Relaxed structures: P4/nmm AgLaOS(001) on I4mm BaSrTi2O6(110) [perovskite (100)]

2 cells of AgLaOS(001) on 1 of BaSrTi2O6(110), with [1-10] along [1-11]; the film is strained by −2.2% and −2.7% in the plane and +3.0% along its normal. The learned potential PET-MAD placed the film on the substrate, for up to three pairs of terminations. DFT then relaxed up to 6 Å on each side of the interface, with the rest of the substrate held and the rest of the film rigid, and the same atoms of each slab alone.

The interface (8 Ag, 5 Ba, 8 La, 38 O, 8 S, 5 Sr and 10 Ti atoms), relaxed in r2SCAN+rVV10:
82
Lattice="5.5915 0 0 -0.0288 5.5914 0 0 0 50.4" pbc="T T F"
O 2.719 0.034 6.73
Ba 2.768 2.816 6.72
O 5.54 2.867 6.73
Sr 0 0.008 7.005
Ti 2.793 0.007 8.627
O 4.146 1.434 8.639
Ti -0.013 2.805 8.627
O 1.347 1.451 8.655
O 1.335 4.23 8.671
O 4.117 4.235 8.652
Ba 5.572 0.024 10.684
O 2.752 0.059 10.657
Sr 2.778 2.807 10.68
O 5.513 2.838 10.658
O 1.331 1.457 12.614
O 4.134 1.45 12.608
Ti -0.013 2.795 12.614
O 1.324 4.246 12.619
O 4.112 4.253 12.614
Ti 2.768 5.59 12.614
O 2.739 0.049 14.585
Sr 5.584 0.007 14.585
Ba 2.758 2.819 14.585
O 5.528 2.852 14.585
O 1.331 1.457 16.557
O 4.134 1.45 16.562
Ti -0.013 2.795 16.557
O 1.324 4.246 16.552
O 4.112 4.253 16.557
Ti 2.768 5.59 16.557
Ba 5.568 0.024 18.529
O 2.747 0.056 18.529
Sr 2.774 2.803 18.529
O 5.521 2.845 18.529
O 1.34 1.478 20.49
O 4.152 1.467 20.49
Ti 5.555 2.756 20.494
O 1.334 4.271 20.503
O 4.111 4.261 20.494
Ti 2.745 5.551 20.495
O 2.767 0.067 22.466
Ba 2.742 2.799 22.462
O 5.54 2.882 22.468
Sr 5.528 5.564 22.487
O 1.282 1.429 24.377
O 4.163 1.492 24.384
Ti 5.525 2.706 24.404
O 1.35 4.296 24.375
O 4.115 4.278 24.375
Ti 2.72 5.507 24.404
Ag 2.604 2.674 26.096
Ag 5.407 5.485 26.098
S 2.993 0.268 27.075
S 0.18 3.068 27.071
La 0.519 0.598 28.979
La 3.301 3.394 28.979
O 1.897 1.984 30.241
O 4.679 4.779 30.241
O 4.69 1.981 30.252
O 1.881 4.777 30.252
La 3.302 0.586 31.524
La 0.492 3.382 31.524
S 0.508 0.583 33.093
S 3.289 3.379 33.093
Ag 1.899 1.987 34.883
Ag 4.693 1.987 34.879
Ag 1.883 4.783 34.879
Ag 4.68 4.783 34.883
S 3.303 0.584 36.67
S 0.493 3.38 36.67
La 0.505 0.585 38.246
La 3.287 3.38 38.246
O 1.896 1.982 39.523
O 4.693 1.982 39.536
O 1.882 4.777 39.536
O 4.678 4.778 39.523
La 3.302 0.586 40.785
La 0.492 3.382 40.785
S 0.508 0.579 42.436
S 3.289 3.374 42.436
Ag 4.692 1.975 43.73
Ag 1.882 4.771 43.73

The strained slab of P4/nmm AgLaOS(001) alone (8 Ag, 8 La, 8 O and 8 S atoms), relaxed in r2SCAN+rVV10:
32
Lattice="5.5915 0 0 -0.0288 5.5914 0 0 0 30.72" pbc="T T F"
Ag 1.578 1.652 6.517
Ag 5.012 5.103 6.524
S 3.31 0.586 7.77
S 0.502 3.378 7.771
La 3.294 3.385 9.397
La 0.512 0.59 9.482
O 1.91 1.993 10.71
O 4.696 1.989 10.72
O 1.892 4.779 10.72
O 4.678 4.776 10.709
La 3.308 0.589 11.989
La 0.498 3.385 11.989
S 0.513 0.586 13.558
S 3.294 3.382 13.558
Ag 1.904 1.99 15.348
Ag 4.698 1.99 15.344
Ag 1.888 4.786 15.344
Ag 4.685 4.786 15.348
S 3.308 0.587 17.135
S 0.498 3.382 17.135
La 0.511 0.587 18.711
La 3.292 3.383 18.711
O 1.901 1.985 19.988
O 4.698 1.984 20.002
O 1.888 4.78 20.002
O 4.683 4.781 19.988
La 3.307 0.589 21.25
La 0.497 3.384 21.25
S 0.513 0.581 22.901
S 3.295 3.377 22.901
Ag 4.697 1.978 24.195
Ag 1.887 4.773 24.195

The interface (8 Ag, 5 Ba, 8 La, 38 O, 8 S, 5 Sr and 10 Ti atoms), relaxed in r2SCAN+rVV10:
82
Lattice="5.5915 0 0 -0.0288 5.5914 0 0 0 51.2" pbc="T T F"
O 4.052 1.434 6.824
O 1.283 1.476 6.831
O 1.266 4.208 6.819
O 4.03 4.243 6.837
Ti 2.86 0.03 6.938
Ti 0.057 2.826 6.935
Ba 5.584 0.033 8.738
Sr 2.8 2.828 8.659
O 2.732 0.042 8.796
O 5.501 2.837 8.794
Ti 2.846 0.019 10.789
O 1.296 1.448 10.779
O 4.104 1.436 10.761
Ti 0.034 2.813 10.788
O 1.292 4.233 10.777
O 4.089 4.256 10.768
O 2.739 0.049 12.733
Sr 5.584 0.007 12.733
Ba 2.758 2.819 12.733
O 5.528 2.852 12.733
O 1.331 1.457 14.705
O 4.134 1.45 14.71
Ti -0.013 2.795 14.705
O 1.324 4.246 14.7
O 4.112 4.253 14.705
Ti 2.768 5.59 14.705
Ba 5.568 0.024 16.677
O 2.747 0.056 16.677
Sr 2.774 2.803 16.677
O 5.521 2.845 16.677
O 1.331 1.457 18.649
O 4.134 1.45 18.644
Ti -0.013 2.795 18.649
O 4.112 4.253 18.649
Ti 2.768 5.59 18.649
O 1.324 4.246 18.654
Sr 0.007 0.03 20.604
O 2.718 0.053 20.611
Ba 2.765 2.83 20.593
O 5.539 2.831 20.613
Ti 2.839 0.054 22.603
O 4.137 1.434 22.594
O 1.349 1.463 22.636
Ti 0.017 2.857 22.603
O 1.32 4.237 22.606
O 4.132 4.257 22.552
Sr 2.829 2.888 24.371
O 5.424 2.852 24.517
O 2.738 5.559 24.518
Ba 0.03 0.085 24.612
Ag 2.993 0.289 26.686
Ag 0.245 3.037 26.671
S 1.894 1.953 28.03
S 4.681 4.747 27.996
La 4.635 1.898 29.668
La 1.824 4.693 29.669
O 0.452 0.504 30.949
O 3.246 0.503 30.935
O 0.436 3.298 30.936
O 3.233 3.3 30.948
La 1.842 1.902 32.217
La 4.623 4.697 32.217
S 4.639 1.899 33.786
S 1.828 4.694 33.786
Ag 0.451 0.507 35.572
Ag 3.248 0.507 35.576
Ag 0.438 3.303 35.576
Ag 3.232 3.303 35.572
S 1.842 1.899 37.363
S 4.624 4.695 37.363
La 4.636 1.9 38.939
La 1.826 4.696 38.939
O 0.451 0.501 40.23
O 3.246 0.502 40.216
O 0.436 3.298 40.216
O 3.232 3.297 40.23
La 1.841 1.901 41.478
La 4.623 4.697 41.478
S 4.639 1.894 43.129
S 1.829 4.69 43.129
Ag 0.45 0.494 44.423
Ag 3.231 3.29 44.423
